Relaxed structures from a DFT study of an adlayer of EtCp on Co(0001)

They can include metastable forms and reference structures, such as a clean host or a free molecule. Learned potentials proposed many of the starting structures, and made any amorphous part.

A slab (C42Co100H54, net moment 161.2 μB), relaxed in rev-vdW-DF2 with the first 50 atoms held:
196
Lattice="12.3913 0 0 -6.1956 10.7311 0 0 0 27.5" pbc="T T F"
Co 0 1.431 6
Co 2.478 1.431 6
Co 4.956 1.431 6
Co 7.435 1.431 6
Co 9.913 1.431 6
Co -1.239 3.577 6
Co 1.239 3.577 6
Co 3.717 3.577 6
Co 6.196 3.577 6
Co 8.674 3.577 6
Co -2.478 5.723 6
Co 0 5.723 6
Co 2.478 5.723 6
Co 4.957 5.723 6
Co 7.435 5.723 6
Co -3.717 7.87 6
Co -1.239 7.87 6
Co 1.239 7.87 6
Co 3.717 7.87 6
Co 6.196 7.87 6
Co -4.957 10.016 6
Co -2.478 10.016 6
Co 0 10.016 6
Co 2.478 10.016 6
Co 4.957 10.016 6
Co 1.239 0.715 8.001
Co 3.717 0.715 8.001
Co 6.196 0.715 8.001
Co 8.674 0.715 8.001
Co 11.152 0.715 8.001
Co 0 2.862 8.001
Co 2.478 2.862 8.001
Co 4.957 2.862 8.001
Co 7.435 2.862 8.001
Co 9.913 2.862 8.001
Co -1.239 5.008 8.001
Co 1.239 5.008 8.001
Co 3.717 5.008 8.001
Co 6.196 5.008 8.001
Co 8.674 5.008 8.001
Co -2.478 7.154 8.001
Co 0 7.154 8.001
Co 2.478 7.154 8.001
Co 4.957 7.154 8.001
Co 7.435 7.154 8.001
Co -3.717 9.3 8.001
Co -1.239 9.3 8.001
Co 1.239 9.3 8.001
Co 3.717 9.3 8.001
Co 6.196 9.3 8.001
Co -0.016 1.433 10.04
Co 2.487 1.388 9.975
Co 4.931 1.435 10.049
Co 7.422 1.449 9.989
Co 9.934 1.435 10.012
Co -1.244 3.581 10.035
Co 1.235 3.594 10.01
Co 3.726 3.607 10.024
Co 6.185 3.576 10.037
Co 8.674 3.595 10.042
Co 2.486 5.727 10.049
Co 7.44 5.721 10.027
Co -3.706 7.858 10.015
Co 6.172 7.875 10.042
Co -4.973 9.998 10.016
Co -2.452 10.02 10.037
Co 0.025 10.005 10.032
Co 2.475 10.001 10.017
Co -2.49 5.731 10.061
Co 0.01 5.72 10.068
Co 4.936 5.737 10.067
Co -1.24 7.862 10.064
Co 1.231 7.868 10.051
Co 3.728 7.877 10.052
Co 4.972 10.037 10.062
Co 2.493 2.707 11.84
Co 1.234 0.675 11.913
Co 6.189 0.732 11.916
Co 8.629 0.712 11.859
Co 6.207 4.989 11.929
Co 7.409 7.179 11.921
Co -3.699 9.313 11.897
Co 9.928 2.849 11.978
Co 0.023 2.89 11.96
Co 4.94 2.894 12.002
Co 7.426 2.863 11.96
Co -1.281 5.01 11.972
Co 1.277 4.952 12.03
Co 0.004 7.149 12.004
Co -2.526 7.182 12.036
Co 2.499 7.176 11.96
Co -1.192 9.326 11.974
Co 6.214 9.293 12.047
Co 3.751 9.36 11.962
Co 3.769 0.649 12.123
Co 11.203 0.724 12.138
Co 3.723 4.969 12.103
Co 8.653 5.036 12.065
Co 4.94 7.173 12.058
Co 1.29 9.248 12.063
C 8.682 1.938 13.675
C 3.201 2.512 13.713
C 1.747 2.556 13.701
H 7.43 7.228 13.665
C 6.445 7.825 13.672
H -0.775 9.357 13.723
C 8.706 0.484 13.772
C 1.312 3.957 13.845
C -2.622 5.613 13.827
C 10.104 0.069 13.867
C 10.049 2.417 13.921
C 2.552 4.766 13.898
H -1.624 5.093 13.871
H 0.28 6.257 13.878
H 2.705 7.521 13.85
C -1.388 10.314 13.898
H 7.78 2.493 14.001
C 3.729 3.869 13.959
C 10.91 1.254 14.145
H 1.192 1.696 14.076
H 5.25 5.985 14.091
H -1.737 7.668 14.128
H 3.696 1.663 14.184
C 1.736 7.982 14.163
H 1.722 10.615 14.215
C -2.573 7.002 14.306
C 5.377 7.04 14.309
H -3.349 9.324 14.331
H 4.185 9.829 14.287
C 0.57 7.151 14.449
H -5.098 9.806 14.378
H 10.255 3.31 14.508
H 0.468 4.229 14.49
H 2.549 5.675 14.499
C 6.557 9.02 14.503
H 6.559 0.876 14.607
C -2.621 10.06 14.647
H 8.419 3.966 14.689
C 8.716 5.002 14.661
C 5.573 0.472 14.791
H 5.404 3.129 15.073
C 4.645 3.92 15.178
H 5.195 4.857 15.282
C 1.869 8.818 15.341
H 0.171 0.616 15.436
C -0.615 1.377 15.385
H -0.117 2.357 15.393
C -3.442 7.14 15.389
C 4.982 7.67 15.504
C 8.287 5.912 15.621
C 5.694 8.89 15.588
H 2.713 9.46 15.569
C 0.04 7.511 15.681
C 4.846 0.7 15.933
C -2.602 10.723 15.86
H -3.549 8.029 16.007
H -0.839 7.074 16.15
C 0.852 8.541 16.242
H 3.114 6.933 16.299
H 3.273 2.728 16.395
C 3.813 3.682 16.45
H 5.609 9.591 16.413
C 10.896 1.314 16.648
H 3.068 4.478 16.591
C 4.159 7.088 16.619
H -4.473 10.038 16.628
H 10.297 0.393 16.684
H 10.197 2.164 16.677
H 6.904 4.66 16.67
H 5.173 1.316 16.77
C 7.463 5.596 16.83
H 4.551 6.086 16.85
C -3.637 10.68 16.945
H 6.725 6.395 17.002
H 2.129 0.958 17.103
H 4.458 3.657 17.343
H -0.185 9.875 17.535
H 11.519 1.357 17.555
C 0.657 9.163 17.591
H 3.731 8.908 17.759
H 1.545 9.766 17.847
C 4.173 7.911 17.905
H 9.082 4.648 17.953
C 8.343 5.454 18.083
H -2.68 9.149 18.172
H -3.495 6.385 18.28
H 5.2 8.05 18.28
C -3.088 10.165 18.283
H -0.554 7.587 18.497
H 3.917 0.077 18.66
H 3.595 7.405 18.692
C 0.371 8.148 18.702
H 1.187 7.415 18.795
H 7.734 5.226 18.971
H -3.88 10.137 19.047
H 0.247 8.649 19.674
